Relaxed structures from a DFT study of the gas-phase oxidative addition Ir(acac)(CO) + Si2H6 → Ir(SiH3)2(acac)(CO); acac: acetylacetonate

They can include metastable forms and fragments. Learned potentials proposed many of the starting structures.

A free molecule (6 C, 13 H, 1 Ir, 3 O and 2 Si atoms, singlet), relaxed in ωB97X-D3(BJ):
25
pbc="F F F"
Ir -0.186 -0.103 -1.275
C -0.871 -0.276 3.012
H -1.156 -1.339 3.04
H -0.287 -0.027 3.907
H -1.802 0.311 3.004
C -0.114 -0.007 1.737
O -0.761 -0.297 0.674
C 1.185 0.517 1.79
H 1.608 0.711 2.776
C 1.98 0.813 0.671
C 3.366 1.374 0.865
H 3.625 1.502 1.924
H 3.433 2.344 0.349
H 4.093 0.7 0.387
O 1.635 0.65 -0.546
C 0.252 0.056 -3.051
O 0.504 0.148 -4.165
Si -2.359 0.531 -1.797
H -2.606 0.716 -3.252
H -2.497 1.863 -1.135
H -3.45 -0.335 -1.268
Si -1.254 -2.091 -1.828
H -2.209 -2.077 -2.973
H -1.965 -2.643 -0.645
H -0.164 -3.041 -2.202
